Relaxed structures: Fm-3m ScB12(100) on Pnma TiSi(110)

4 cells of ScB12(100) on 3 of TiSi(110), with [001] along [1-10]; the film is strained by +1.1% and +0.6% in the plane and −0.6% along its normal. The learned potential PET-MAD placed the film on the substrate, for up to three pairs of terminations. DFT then relaxed up to 6 Å on each side of the interface, with the rest of the substrate held and the rest of the film rigid, and the same atoms of each slab alone.

The interface (144 B, 12 Sc, 48 Si and 48 Ti atoms), relaxed in r2SCAN+rVV10:
252
Lattice="0 7.4433 0 -14.9643 0 0 0 0 36" pbc="T T F"
Si -13.129 0.611 6.578
Si -8.141 0.611 6.578
Si -3.152 0.611 6.578
Ti -10.615 0.014 7.195
Ti -5.627 0.014 7.195
Ti -0.639 0.014 7.195
Ti -14.362 2.746 7.695
Ti -9.374 2.746 7.695
Ti -4.386 2.746 7.695
Si -11.831 2.145 7.778
Si -6.843 2.145 7.778
Si -1.855 2.145 7.778
Si -14.331 5.261 8.049
Si -9.343 5.261 8.049
Si -4.355 5.261 8.049
Ti -11.873 4.509 8.707
Ti -6.884 4.509 8.707
Ti -1.896 4.509 8.707
Ti -13.111 7.362 9.106
Ti -8.123 7.362 9.106
Ti -3.135 7.362 9.106
Si -10.696 6.593 9.525
Si -5.708 6.593 9.525
Si -0.72 6.593 9.525
Si -13.149 2.371 9.829
Si -8.161 2.371 9.829
Si -3.172 2.371 9.829
Ti -10.604 1.622 10.203
Ti -5.616 1.622 10.203
Ti -0.628 1.622 10.203
Ti -14.319 4.509 10.645
Ti -9.331 4.509 10.645
Ti -4.343 4.509 10.645
Si -11.732 3.751 11.111
Si -6.744 3.751 11.111
Si -1.756 3.751 11.111
Si -14.239 6.955 11.378
Si -9.251 6.955 11.378
Si -4.263 6.955 11.378
Ti -11.835 6.202 11.798
Ti -6.847 6.202 11.798
Ti -1.859 6.202 11.798
Ti -13.11 1.627 12.25
Ti -8.121 1.627 12.25
Ti -3.133 1.627 12.25
Si -10.698 0.879 12.667
Si -5.71 0.879 12.667
Si -0.722 0.879 12.667
Si -13.192 4.101 12.946
Si -8.204 4.101 12.946
Si -3.216 4.101 12.946
Ti -10.616 3.353 13.363
Ti -5.627 3.353 13.363
Ti -0.639 3.353 13.363
Ti -14.366 6.213 13.767
Ti -9.315 6.25 13.814
Ti -4.341 6.247 13.855
Si -11.708 5.501 14.157
Si -6.755 5.502 14.246
Si -1.797 5.458 14.243
Si -14.24 1.232 14.515
Si -4.292 1.288 14.515
Si -9.252 1.264 14.595
Ti -1.882 0.456 14.948
Ti -11.794 0.541 14.952
Ti -6.822 0.554 14.971
Ti -13.102 3.371 15.444
Ti -3.125 3.349 15.455
Ti -8.117 3.425 15.474
Si -0.693 2.573 15.819
Si -10.674 2.636 15.926
Si -5.688 2.68 15.939
Si -13.139 5.925 15.871
Si -8.167 5.991 16.087
Si -3.205 5.743 16.198
Ti -0.519 5.058 16.422
Ti -10.568 5.167 16.372
Ti -5.665 5.16 16.472
Ti -4.33 0.589 16.934
Ti -14.336 0.451 16.95
Ti -9.354 0.574 17.273
Si -1.785 7.044 17.423
Si -11.891 7.275 17.447
Si -6.726 7.288 17.522
Si -9.342 3.195 17.813
Si -14.34 2.806 17.908
Ti -1.891 1.981 17.987
Si -4.316 3.002 17.957
Ti -12.899 4.868 18.009
Ti -6.907 2.28 18.238
Ti -11.759 2.248 18.298
Ti -8.173 5.42 18.565
Si -4.338 6.171 18.623
Ti -2.118 4.679 18.682
Si -10.665 5.734 18.814
Si -14.859 6.221 18.764
B -7.876 0.397 19.26
B -3.489 0.465 19.344
B -10.917 0.415 19.357
B -14.779 4.258 19.437
B -0.39 0.559 19.456
B -9.446 1.482 19.596
B -4.161 4.363 19.56
B -6.988 4.095 19.675
B -9.383 7.09 19.672
B -5.543 3.321 19.788
B -13.254 3.405 19.83
B -11.823 4.353 19.796
B -1.886 6.881 19.771
B -5.754 5.187 19.9
B -1.954 1.147 19.952
B -13.35 5.185 20.119
B -6.63 0.538 20.546
B -12.209 0.548 20.577
B -4.678 0.505 20.633
B -14.124 0.558 20.667
B -8.335 4.204 20.719
B -0.972 4.164 20.73
B -9.361 5.582 20.698
B -5.621 1.943 20.843
B -1.984 2.687 20.817
B -9.459 2.781 20.811
B -2.971 4.205 20.796
B -13.152 1.978 20.856
B -10.58 4.235 20.918
B -1.936 5.593 20.866
B -5.704 6.51 21.04
B -13.181 6.537 21.15
B -11.837 1.644 22.046
B -6.974 1.669 22.008
B -8.135 2.949 22.011
B -7.103 6.919 22.042
B -11.706 6.952 22.046
B -14.441 1.724 22.058
B -4.38 1.693 22.064
B -10.64 2.865 22.087
B -3.2 2.919 22.092
B -0.684 2.927 22.055
B -3.125 5.557 22.107
B -0.751 5.576 22.105
B -10.433 5.709 22.06
B -8.331 5.668 22.081
B -4.315 6.809 22.072
B -14.557 6.881 22.118
Sc -5.61 4.166 22.233
Sc -1.942 0.518 22.287
Sc -9.394 0.633 22.254
Sc -13.177 4.159 22.3
B -10.738 4.256 23.188
B -8.071 4.253 23.236
B -13.131 6.654 23.166
B -5.695 6.662 23.201
B -13.147 1.79 23.326
B -5.675 1.78 23.317
B -9.392 3.041 23.346
B -1.922 3.006 23.343
B -3.239 4.228 23.292
B -0.612 4.236 23.272
B -11.923 0.549 23.4
B -4.425 0.523 23.361
B -14.389 0.557 23.389
B -6.919 0.556 23.369
B -9.4 5.423 23.436
B -1.935 5.418 23.427
B -10.667 0.53 24.51
B -8.145 0.533 24.517
B -3.185 0.53 24.51
B -0.662 0.533 24.517
B -9.404 1.79 24.518
B -1.922 1.79 24.518
B -13.148 2.994 24.513
B -5.665 2.994 24.513
B -14.408 4.252 24.51
B -11.886 4.254 24.517
B -6.926 4.252 24.51
B -4.404 4.254 24.517
B -13.145 5.512 24.518
B -5.663 5.512 24.518
B -9.406 6.716 24.513
B -1.924 6.716 24.513
B -14.478 3.011 25.741
B -11.818 3.006 25.739
B -6.996 3.011 25.741
B -4.336 3.006 25.739
B -10.737 6.733 25.741
B -8.077 6.728 25.739
B -3.255 6.733 25.741
B -0.595 6.728 25.739
Sc -13.148 0.518 25.761
Sc -5.666 0.518 25.761
B -10.635 1.79 25.777
B -8.179 1.797 25.779
B -3.153 1.79 25.777
B -0.697 1.797 25.779
Sc -9.407 4.239 25.761
Sc -1.925 4.239 25.761
B -14.376 5.511 25.777
B -11.92 5.519 25.779
B -6.894 5.511 25.777
B -4.438 5.519 25.779
B -13.147 2.926 26.871
B -5.665 2.926 26.871
B -9.406 6.648 26.871
B -1.923 6.648 26.871
B -10.662 0.493 27.027
B -8.146 0.493 27.021
B -3.18 0.493 27.027
B -0.664 0.493 27.021
B -14.403 4.215 27.027
B -11.887 4.215 27.021
B -6.921 4.215 27.027
B -4.405 4.215 27.021
B -9.405 1.754 27.073
B -1.923 1.754 27.073
B -13.146 5.476 27.073
B -5.664 5.476 27.073
B -13.147 1.68 28.033
B -5.664 1.68 28.033
B -9.405 5.402 28.033
B -1.923 5.402 28.033
B -14.453 0.52 28.314
B -11.835 0.526 28.32
B -6.971 0.52 28.314
B -4.353 0.526 28.32
B -10.712 4.242 28.314
B -8.094 4.247 28.32
B -3.23 4.242 28.314
B -0.612 4.247 28.32
B -9.405 2.823 28.433
B -1.923 2.823 28.433
B -13.146 6.545 28.433
B -5.664 6.545 28.433
Sc -9.4 0.437 29.149
Sc -1.918 0.437 29.149
Sc -13.141 4.158 29.149
Sc -5.659 4.158 29.149
B -10.94 2.844 29.256
B -7.87 2.844 29.253
B -3.458 2.844 29.256
B -0.388 2.844 29.253
B -14.681 6.565 29.256
B -11.611 6.566 29.253
B -7.199 6.565 29.256
B -4.128 6.566 29.253
B -14.039 1.841 29.507
B -12.257 1.847 29.509
B -6.557 1.841 29.507
B -4.775 1.847 29.509
B -10.298 5.563 29.507
B -8.516 5.568 29.509
B -2.816 5.563 29.507
B -1.034 5.568 29.509

The strained slab of Fm-3m ScB12(100) alone (144 B and 12 Sc atoms), relaxed in r2SCAN+rVV10:
156
Lattice="0 7.4433 0 -14.9643 0 0 0 0 23.04" pbc="T T F"
B -8.441 0.484 6.612
B -3.485 0.481 6.615
B -14.114 4.206 6.612
B -4.107 4.203 6.615
B -9.3 1.885 6.718
B -13.251 2.803 6.707
B -13.251 5.608 6.71
B -9.301 6.526 6.715
B -10.119 0.485 6.77
B -2.11 1.324 6.783
B -5.492 3.369 6.773
B -12.436 4.206 6.75
B -5.481 5.047 6.78
B -2.102 7.09 6.77
B -0.765 0.489 7.117
B -6.828 4.218 7.116
B -6.816 0.486 7.401
B -4.912 0.481 7.392
B -2.679 4.202 7.392
B -0.775 4.207 7.399
B -13.082 1.395 7.494
B -9.474 3.293 7.502
B -9.476 5.119 7.498
B -13.083 7.016 7.498
B -11.62 0.483 7.695
B -5.819 1.938 7.736
B -10.936 4.205 7.672
B -1.772 5.659 7.737
B -1.772 2.746 7.769
B -5.82 6.467 7.768
B -14.471 0.486 8.098
B -8.085 4.209 8.1
B -4.449 1.728 8.847
B -3.163 2.972 8.849
B -3.144 5.447 8.846
B -4.431 6.691 8.848
B -7.166 1.508 8.883
B -11.933 1.756 8.93
B -10.67 2.963 8.93
B -0.406 3.19 8.884
B -0.422 5.229 8.881
B -10.646 5.458 8.93
B -11.909 6.664 8.93
B -7.184 6.912 8.886
B -14.093 1.936 8.951
B -8.431 2.761 8.956
B -8.458 5.659 8.953
B -14.118 6.482 8.955
Sc -9.476 0.494 9.238
Sc -2.044 0.476 9.239
Sc -13.075 4.215 9.237
Sc -5.551 4.198 9.239
B -14.44 0.485 10.039
B -8.12 4.207 10.037
B -4.421 0.485 10.136
B -5.726 1.758 10.122
B -1.863 2.912 10.093
B -3.171 4.207 10.14
B -1.865 5.481 10.12
B -5.729 6.636 10.095
B -11.847 0.483 10.217
B -10.705 4.204 10.234
B -6.935 0.487 10.26
B -13.079 1.701 10.287
B -9.483 2.961 10.265
B -0.658 4.208 10.257
B -9.482 5.429 10.281
B -13.077 6.689 10.271
B -10.67 0.474 11.393
B -8.148 0.476 11.399
B -3.188 0.474 11.393
B -0.665 0.476 11.399
B -9.407 1.734 11.401
B -1.925 1.734 11.401
B -13.15 2.938 11.396
B -5.668 2.938 11.396
B -14.411 4.195 11.393
B -11.889 4.198 11.399
B -6.929 4.195 11.393
B -4.407 4.198 11.399
B -13.148 5.456 11.401
B -5.666 5.456 11.401
B -9.409 6.66 11.396
B -1.927 6.66 11.396
Sc -13.151 0.461 12.644
Sc -5.669 0.461 12.644
B -11.821 2.95 12.622
B -4.339 2.95 12.622
B -14.481 2.955 12.624
B -6.999 2.955 12.624
Sc -9.41 4.183 12.644
Sc -1.928 4.183 12.644
B -10.74 6.677 12.624
B -8.08 6.671 12.622
B -3.258 6.677 12.624
B -0.598 6.671 12.622
B -10.638 1.733 12.659
B -8.182 1.741 12.662
B -3.156 1.733 12.659
B -0.7 1.741 12.662
B -14.379 5.455 12.659
B -11.923 5.462 12.662
B -6.897 5.455 12.659
B -4.441 5.462 12.662
B -13.15 2.87 13.754
B -5.668 2.87 13.754
B -9.409 6.592 13.754
B -1.927 6.592 13.754
B -10.665 0.437 13.91
B -8.149 0.437 13.904
B -3.183 0.437 13.91
B -0.667 0.437 13.904
B -14.406 4.159 13.91
B -11.89 4.159 13.904
B -6.924 4.159 13.91
B -4.408 4.159 13.904
B -9.408 1.698 13.956
B -1.926 1.698 13.956
B -13.149 5.419 13.956
B -5.667 5.419 13.956
B -13.15 1.624 14.916
B -5.667 1.624 14.916
B -9.409 5.346 14.916
B -1.926 5.346 14.916
B -14.456 0.464 15.196
B -11.838 0.469 15.203
B -6.974 0.464 15.196
B -4.356 0.469 15.203
B -10.715 4.186 15.196
B -8.097 4.191 15.203
B -3.233 4.186 15.196
B -0.615 4.191 15.203
B -9.408 2.767 15.315
B -1.926 2.767 15.315
B -13.149 6.489 15.315
B -5.667 6.489 15.315
Sc -9.403 0.38 16.032
Sc -1.921 0.38 16.032
Sc -13.144 4.102 16.032
Sc -5.662 4.102 16.032
B -10.943 2.787 16.139
B -7.873 2.788 16.136
B -3.461 2.787 16.139
B -0.391 2.788 16.136
B -14.684 6.509 16.139
B -11.614 6.509 16.136
B -7.202 6.509 16.139
B -4.131 6.509 16.136
B -14.042 1.785 16.39
B -12.26 1.79 16.392
B -6.56 1.785 16.39
B -4.778 1.79 16.392
B -10.301 5.507 16.39
B -8.519 5.512 16.392
B -2.819 5.507 16.39
B -1.037 5.512 16.392

The interface (144 B, 12 Sc, 48 Si and 48 Ti atoms), relaxed in r2SCAN+rVV10:
252
Lattice="0 7.4433 0 -14.9643 0 0 0 0 35.84" pbc="T T F"
Si -10.524 4.837 6.729
Si -5.536 4.837 6.729
Si -0.548 4.837 6.729
Ti -13.018 5.649 6.657
Ti -8.03 5.649 6.657
Ti -3.042 5.649 6.657
Si -13.182 0.673 6.953
Si -8.194 0.673 6.953
Si -3.206 0.673 6.953
Ti -10.599 7.326 7.607
Ti -5.611 7.326 7.607
Ti -0.623 7.326 7.607
Ti -14.327 2.788 8.034
Ti -9.339 2.788 8.034
Ti -4.351 2.788 8.034
Si -11.782 2.088 8.204
Si -6.794 2.088 8.204
Si -1.806 2.088 8.204
Si -14.282 5.229 8.717
Si -9.294 5.229 8.717
Si -4.306 5.229 8.717
Ti -11.848 4.489 9.091
Ti -6.86 4.489 9.091
Ti -1.872 4.489 9.091
Ti -13.114 7.371 9.535
Ti -8.126 7.371 9.535
Ti -3.138 7.371 9.535
Si -10.722 6.614 9.998
Si -5.734 6.614 9.998
Si -0.746 6.614 9.998
Si -13.161 2.362 10.232
Si -8.173 2.362 10.232
Si -3.185 2.362 10.232
Ti -10.61 1.622 10.636
Ti -5.622 1.622 10.636
Ti -0.634 1.622 10.636
Ti -14.329 4.475 11.143
Ti -9.341 4.475 11.143
Ti -4.353 4.475 11.143
Si -11.75 3.738 11.54
Si -6.762 3.738 11.54
Si -1.774 3.738 11.54
Si -14.242 6.939 11.81
Si -9.254 6.939 11.81
Si -4.266 6.939 11.81
Ti -11.831 6.191 12.227
Ti -6.843 6.191 12.227
Ti -1.855 6.191 12.227
Ti -13.11 1.627 12.697
Ti -8.121 1.627 12.697
Ti -3.133 1.627 12.697
Si -10.669 0.889 13.116
Si -5.697 0.871 13.139
Si -0.7 0.862 13.158
Si -13.206 4.086 13.379
Si -8.201 4.097 13.378
Si -3.192 4.115 13.394
Ti -10.613 3.349 13.825
Ti -0.638 3.334 13.825
Ti -5.611 3.353 13.787
Ti -14.333 6.204 14.33
Ti -9.341 6.234 14.264
Ti -4.331 6.228 14.29
Si -11.802 5.5 14.617
Si -6.775 5.508 14.64
Si -1.783 5.487 14.77
Si -9.254 1.23 15.045
Si -4.243 1.23 15.003
Si -14.229 1.179 15.09
Ti -11.81 0.477 15.366
Ti -6.827 0.503 15.482
Ti -1.83 0.501 15.497
Ti -13.078 3.367 15.773
Ti -8.127 3.382 15.803
Ti -3.072 3.374 15.799
Si -5.673 2.677 16.229
Si -0.651 2.668 16.279
Si -10.752 2.596 16.371
Si -8.115 5.828 16.547
Ti -10.488 5.174 16.65
Si -13.091 5.765 16.675
Si -3.245 5.867 16.723
Ti -5.635 5.166 16.83
Ti -0.668 5.174 17.11
Ti -9.177 0.507 17.628
Ti -4.375 0.77 17.556
Ti -14.304 0.364 17.846
Si -11.588 7.205 17.818
Si -4.234 3.498 17.999
Si -14.186 3.164 18.126
Si -9.308 3.334 18.129
Si -6.716 7.088 18.12
Si -1.924 7.243 18.117
Ti -1.909 2.629 18.443
Ti -6.778 2.853 18.474
Ti -11.851 4.179 18.596
B -14.074 5.188 19.112
B -9.742 5.192 19.128
B -6.623 5.204 19.137
B -10.453 1.745 19.218
B -2.135 5.183 19.167
B -2.985 1.077 19.438
B -13.409 1.735 19.373
B -0.666 4.306 19.412
B -5.818 1.171 19.457
B -8.099 4.372 19.549
B -8.238 6.133 19.514
B -0.566 6.099 19.471
B -12.017 0.674 19.559
B -4.37 2.226 19.67
B -4.423 0.449 19.873
B -11.892 2.362 19.868
B -9.155 1.5 20.395
B -12.892 5.208 20.439
B -5.379 5.177 20.392
B -3.447 5.176 20.36
B -1.646 1.425 20.506
B -14.654 1.466 20.49
B -7.204 1.465 20.471
B -0.757 2.904 20.515
B -10.937 5.207 20.46
B -8.267 0.011 20.649
B -8.097 2.955 20.596
B -11.934 6.678 20.643
B -0.584 7.428 20.624
B -4.394 3.707 20.78
B -11.934 3.724 20.92
B -4.406 6.559 20.867
B -1.894 0.115 21.834
B -6.929 0.159 21.83
B -9.503 0.255 21.836
B -9.354 2.796 21.825
B -14.59 2.875 21.846
B -5.766 4.029 21.844
B -3.013 4.11 21.832
B -3.026 6.244 21.845
B -5.789 6.304 21.849
B -13.208 6.385 21.843
B -10.648 6.448 21.826
B -14.356 0.19 21.858
B -6.954 2.795 21.891
B -1.801 2.871 21.887
B -10.528 4.042 21.877
B -13.342 4.092 21.869
Sc -8.2 5.241 22.021
Sc -0.649 5.28 22.018
Sc -11.889 1.38 22.076
Sc -4.506 1.458 22.08
B -14.324 1.485 23.026
B -6.851 1.461 23.048
B -2.031 1.458 23.009
B -11.922 3.9 23.006
B -4.408 3.895 23.009
B -4.419 6.472 23.004
B -8.187 0.258 23.1
B -0.676 0.274 23.141
B -9.49 1.492 23.057
B -10.638 5.219 23.126
B -11.912 6.433 23.111
B -0.697 2.623 23.23
B -8.169 2.654 23.186
B -13.167 5.215 23.161
B -5.669 5.185 23.156
B -3.196 5.19 23.184
B -11.91 0.213 24.292
B -4.428 0.213 24.292
B -13.171 1.47 24.29
B -10.649 1.473 24.296
B -5.689 1.47 24.29
B -3.166 1.473 24.296
B -11.908 2.731 24.298
B -4.426 2.731 24.298
B -8.169 3.935 24.292
B -0.687 3.935 24.292
B -14.39 5.195 24.296
B -9.43 5.192 24.29
B -6.907 5.195 24.296
B -1.948 5.192 24.29
B -8.167 6.452 24.298
B -0.684 6.452 24.298
B -13.241 0.23 25.521
B -10.581 0.225 25.519
B -5.759 0.23 25.521
B -3.099 0.225 25.519
Sc -8.17 1.458 25.54
Sc -0.688 1.458 25.54
B -14.322 3.947 25.519
B -6.84 3.947 25.519
B -9.5 3.952 25.521
B -2.018 3.952 25.521
Sc -11.911 5.18 25.54
Sc -4.429 5.18 25.54
B -13.139 2.73 25.556
B -10.683 2.737 25.558
B -5.657 2.73 25.556
B -3.201 2.737 25.558
B -14.424 6.459 25.558
B -9.398 6.452 25.556
B -6.942 6.459 25.558
B -1.915 6.452 25.556
B -11.91 0.145 26.651
B -4.428 0.145 26.651
B -8.168 3.867 26.651
B -0.686 3.867 26.651
B -13.166 1.434 26.806
B -10.65 1.434 26.801
B -5.684 1.434 26.806
B -3.168 1.434 26.801
B -14.391 5.156 26.801
B -9.425 5.156 26.806
B -6.909 5.156 26.801
B -1.943 5.156 26.806
B -11.909 2.694 26.853
B -4.427 2.694 26.853
B -8.168 6.416 26.853
B -0.686 6.416 26.853
B -8.168 2.621 27.813
B -0.686 2.621 27.813
B -11.909 6.342 27.813
B -4.427 6.342 27.813
B -14.339 1.466 28.1
B -9.475 1.461 28.093
B -6.857 1.466 28.1
B -1.993 1.461 28.093
B -13.216 5.182 28.093
B -10.598 5.188 28.1
B -5.734 5.182 28.093
B -3.116 5.188 28.1
B -8.168 0.042 28.212
B -0.686 0.042 28.212
B -11.909 3.764 28.212
B -4.427 3.764 28.212
Sc -11.904 1.377 28.928
Sc -4.422 1.377 28.928
Sc -8.163 5.099 28.928
Sc -0.681 5.099 28.928
B -14.115 0.063 29.032
B -9.703 0.062 29.036
B -6.633 0.063 29.032
B -2.221 0.062 29.036
B -13.444 3.784 29.036
B -10.373 3.784 29.032
B -5.962 3.784 29.036
B -2.891 3.784 29.032
B -14.761 2.787 29.288
B -9.061 2.782 29.286
B -7.279 2.787 29.288
B -1.579 2.782 29.286
B -12.802 6.503 29.286
B -11.02 6.509 29.288
B -5.32 6.503 29.286
B -3.538 6.509 29.288

The interface (144 B, 12 Sc, 48 Si and 48 Ti atoms), relaxed in r2SCAN+rVV10:
252
Lattice="0 7.4433 0 -14.9643 0 0 0 0 35.84" pbc="T T F"
Ti -13.018 5.649 6.594
Ti -8.03 5.649 6.594
Ti -3.042 5.649 6.594
Si -10.524 4.837 6.665
Si -5.536 4.837 6.665
Si -0.548 4.837 6.665
Si -13.182 0.673 6.889
Si -8.194 0.673 6.889
Si -3.206 0.673 6.889
Ti -10.599 7.326 7.543
Ti -5.611 7.326 7.543
Ti -0.623 7.326 7.543
Ti -14.327 2.788 7.97
Ti -9.339 2.788 7.97
Ti -4.351 2.788 7.97
Si -11.782 2.088 8.14
Si -6.794 2.088 8.14
Si -1.806 2.088 8.14
Si -14.282 5.229 8.653
Si -9.294 5.229 8.653
Si -4.306 5.229 8.653
Ti -11.848 4.489 9.027
Ti -6.86 4.489 9.027
Ti -1.872 4.489 9.027
Ti -13.114 7.371 9.472
Ti -8.126 7.371 9.472
Ti -3.138 7.371 9.472
Si -10.722 6.614 9.935
Si -5.734 6.614 9.935
Si -0.746 6.614 9.935
Si -13.161 2.362 10.168
Si -8.173 2.362 10.168
Si -3.185 2.362 10.168
Ti -10.61 1.622 10.573
Ti -5.622 1.622 10.573
Ti -0.634 1.622 10.573
Ti -14.329 4.475 11.079
Ti -9.341 4.475 11.079
Ti -4.353 4.475 11.079
Si -11.75 3.738 11.476
Si -6.762 3.738 11.476
Si -1.774 3.738 11.476
Si -14.242 6.939 11.746
Si -9.254 6.939 11.746
Si -4.266 6.939 11.746
Ti -11.831 6.191 12.163
Ti -6.843 6.191 12.163
Ti -1.855 6.191 12.163
Ti -13.11 1.627 12.633
Ti -8.121 1.627 12.633
Ti -3.133 1.627 12.633
Si -5.705 0.869 13.047
Si -10.695 0.871 13.063
Si -0.715 0.869 13.068
Si -13.192 4.098 13.32
Si -8.192 4.109 13.325
Si -3.182 4.125 13.335
Ti -10.613 3.349 13.747
Ti -0.625 3.348 13.707
Ti -5.606 3.367 13.702
Ti -14.332 6.216 14.217
Ti -9.339 6.222 14.22
Ti -4.318 6.22 14.271
Si -11.781 5.49 14.613
Si -6.771 5.489 14.667
Si -1.75 5.447 14.772
Si -14.225 1.223 14.918
Si -9.243 1.245 14.908
Si -4.241 1.242 14.867
Ti -11.824 0.474 15.395
Ti -6.834 0.502 15.359
Ti -1.824 0.492 15.422
Ti -13.053 3.351 15.738
Ti -8.124 3.401 15.733
Ti -3.088 3.355 15.738
Si -5.665 2.682 16.096
Si -0.613 2.743 16.145
Si -10.686 2.62 16.21
Si -13.178 5.754 16.556
Si -8.196 5.834 16.605
Si -3.246 5.726 16.715
Ti -10.596 5.088 16.775
Ti -5.742 5.128 17.017
Ti -4.354 0.545 17.265
Ti -9.367 0.557 17.342
Ti -14.265 0.529 17.405
Ti -0.587 5.105 17.488
Si -11.709 7.049 17.922
Si -6.828 7.403 17.925
Si -4.212 3.042 17.964
Si -9.244 3.132 18.042
Si -14.059 3.063 18.056
Si -1.919 7.31 18.05
Ti -1.925 2.388 18.2
Ti -6.611 2.56 18.318
Ti -11.712 2.052 18.512
B -3.369 0.722 19.325
B -5.297 0.468 19.518
B -1.256 6.083 19.505
B -13.014 0.111 19.563
B -10.354 0.329 19.614
B -1.645 4.319 19.65
B -6.275 4.578 19.594
B -14.308 6.304 19.627
B -14.23 4.367 19.68
B -6.4 6.436 19.662
B -13.072 3.11 19.847
B -3.143 3.302 19.763
B -5.067 3.382 19.769
B -10.23 2.929 19.915
B -8.975 3.972 19.869
Sc -4.024 5.714 19.901
B -9.18 6.655 19.872
Sc -11.532 5.28 20.007
Sc -8.156 1.456 20.093
Sc -0.235 1.542 20.082
B -2.716 1.78 20.616
B -5.604 1.817 20.659
B -11.692 0.239 20.825
B -12.942 1.596 20.808
B -4.157 0.711 20.937
B -11.662 2.932 20.873
B -7.675 4.173 20.927
B -9.138 5.33 20.892
B -7.801 6.614 20.948
B -10.424 1.558 20.951
B -0.449 4.117 21.021
B -6.465 5.439 21.039
B -1.782 5.356 20.994
B -0.423 6.548 21.009
B -4.124 2.765 21.115
B -14.075 5.341 21.055
B -1.602 1.651 22.046
B -14.074 1.606 22.147
B -6.676 1.683 22.055
B -7.872 2.957 22.14
B -3.039 5.421 22.137
B -11.609 6.598 22.137
B -0.393 0.342 22.161
B -7.867 0.353 22.189
B -9.181 1.626 22.222
B -0.367 2.909 22.16
B -11.601 4.084 22.168
B -12.866 5.342 22.213
B -10.321 5.352 22.158
B -5.206 5.426 22.169
B -4.119 6.847 22.171
B -4.125 3.995 22.309
B -14.073 0.378 23.414
B -9.125 0.355 23.434
B -6.568 0.446 23.392
B -1.671 0.435 23.393
Sc -11.608 1.623 23.357
B -14.056 2.884 23.401
B -9.121 2.944 23.407
B -6.602 2.897 23.391
B -1.653 2.878 23.389
B -12.845 4.067 23.425
B -10.341 4.102 23.413
B -5.431 4.133 23.442
B -2.812 4.133 23.432
Sc -7.859 5.388 23.384
Sc -0.381 5.362 23.356
B -12.847 6.646 23.411
B -10.342 6.625 23.401
B -5.364 6.695 23.422
B -2.865 6.681 23.416
Sc -4.128 1.664 23.561
B -7.858 0.402 24.665
B -0.376 0.402 24.665
B -14.075 1.658 24.659
B -9.122 1.656 24.667
B -6.592 1.658 24.659
B -1.64 1.656 24.667
B -7.855 2.913 24.66
B -0.373 2.913 24.66
B -11.599 4.124 24.665
B -4.117 4.124 24.665
B -12.863 5.378 24.667
B -10.334 5.379 24.659
B -5.381 5.378 24.667
B -2.851 5.379 24.659
B -11.597 6.634 24.66
B -4.114 6.634 24.66
B -11.597 0.416 25.871
B -4.115 0.416 25.871
B -12.879 1.656 25.86
B -10.313 1.657 25.868
B -5.397 1.656 25.86
B -2.831 1.657 25.868
B -11.598 2.895 25.871
B -4.115 2.895 25.871
B -7.856 4.137 25.871
B -0.374 4.137 25.871
B -14.054 5.378 25.868
B -9.138 5.377 25.86
B -6.572 5.378 25.868
B -1.655 5.377 25.86
B -7.856 6.617 25.871
B -0.374 6.617 25.871
Sc -7.858 1.65 26.886
Sc -0.376 1.65 26.886
Sc -11.599 5.372 26.886
Sc -4.117 5.372 26.886
B -12.899 0.435 27.122
B -10.3 0.428 27.122
B -5.417 0.435 27.122
B -2.818 0.428 27.122
B -12.897 2.876 27.124
B -10.302 2.885 27.124
B -5.415 2.876 27.124
B -2.82 2.885 27.124
B -14.041 4.149 27.122
B -6.559 4.149 27.122
B -9.158 4.157 27.122
B -1.675 4.157 27.122
B -14.043 6.607 27.124
B -9.156 6.597 27.124
B -6.561 6.607 27.124
B -1.674 6.597 27.124
B -11.599 0.195 28.288
B -4.117 0.195 28.288
B -11.601 3.11 28.294
B -4.119 3.11 28.294
B -7.858 3.917 28.288
B -0.376 3.917 28.288
B -7.86 6.832 28.294
B -0.378 6.832 28.294
B -12.522 1.653 28.541
B -10.673 1.655 28.538
B -5.04 1.653 28.541
B -3.191 1.655 28.538
B -14.414 5.377 28.538
B -8.781 5.375 28.541
B -6.932 5.377 28.538
B -1.299 5.375 28.541
B -7.86 0.829 29.262
B -0.378 0.829 29.262
B -13.921 1.647 29.344
B -6.439 1.647 29.344
B -9.275 1.654 29.346
B -1.793 1.654 29.346
B -7.854 2.48 29.252
B -0.371 2.48 29.252
B -11.601 4.551 29.262
B -4.119 4.551 29.262
B -13.016 5.376 29.346
B -10.18 5.368 29.344
B -5.534 5.376 29.346
B -2.697 5.368 29.344
B -11.595 6.202 29.252
B -4.112 6.202 29.252
